Relaxed crystal structures

LiB2N2 (Immm), relaxed in r2SCAN:
{"group": "Immm", "cell": {"a": 2.503, "b": 3.893, "c": 19.886}, "sites": [["Li", "4i", 0, 0, 0.2274], ["B", "4i", 0, 0, 0.3462], ["B", "4j", 0.5, 0, 0.4568], ["N", "4i", 0, 0, 0.4197], ["N", "4j", 0.5, 0, 0.3086]]}

LiB2N2 (C2/m), relaxed in r2SCAN:
{"group": "C2/m", "cell": {"a": 7.063, "b": 2.498, "c": 10.081, "beta": 89.66}, "sites": [["B", "4i", 0.0318, 0, 0.082], ["N", "4i", 0.0597, 0.5, 0.1528], ["B", "4i", 0.1157, 0.5, 0.2919], ["N", "4i", 0.1437, 0, 0.3642], ["Li", "4i", 0.3588, 0.5, 0.4291]]}

Li5Co3N3 (P-62m), relaxed in r2SCAN:
{"group": "P-62m", "cell": {"a": 6.407, "c": 3.518}, "sites": [["Co", "3g", 0.3735, 0, 0.5], ["N", "3f", 0.3679, 0, 0], ["Li", "2c", "1/3", "2/3", 0], ["Li", "3f", 0.7365, 0, 0]]}

Li2FeC (P6/mmm), relaxed in r2SCAN:
{"group": "P6/mmm", "cell": {"a": 3.857, "c": 3.703}, "sites": [["C", "1a", 0, 0, 0], ["Fe", "1b", 0, 0, 0.5], ["Li", "2c", "1/3", "2/3", 0]]}

Li2FeC (P6/mmm), no spin, relaxed in r2SCAN:
{"group": "P6/mmm", "cell": {"a": 3.754, "c": 3.565}, "sites": [["C", "1a", 0, 0, 0], ["Fe", "1b", 0, 0, 0.5], ["Li", "2c", "1/3", "2/3", 0]]}

Li3B4N5 (Cm), relaxed in r2SCAN:
{"group": "Cm", "cell": {"a": 7.288, "b": 2.584, "c": 12.022, "beta": 110.1}, "sites": [["N", "2a", 0, 0, 0], ["B", "2a", 0.0215, 0.5, 0.0641], ["N", "2a", 0.0732, 0.5, 0.1928], ["B", "2a", 0.1073, 0, 0.2548], ["N", "2a", 0.1853, 0, 0.3834], ["B", "2a", 0.2322, 0.5, 0.4453], ["N", "2a", 0.3337, 0.5, 0.5724], ["B", "2a", 0.407, 0, 0.6391], ["N", "2a", 0.5346, 0, 0.7556], ["Li", "2a", 0.6492, 0.5, 0.6897], ["Li", "2a", 0.9243, 0, 0.8247], ["Li", "2a", 0.6869, 0, 0.9328]]}
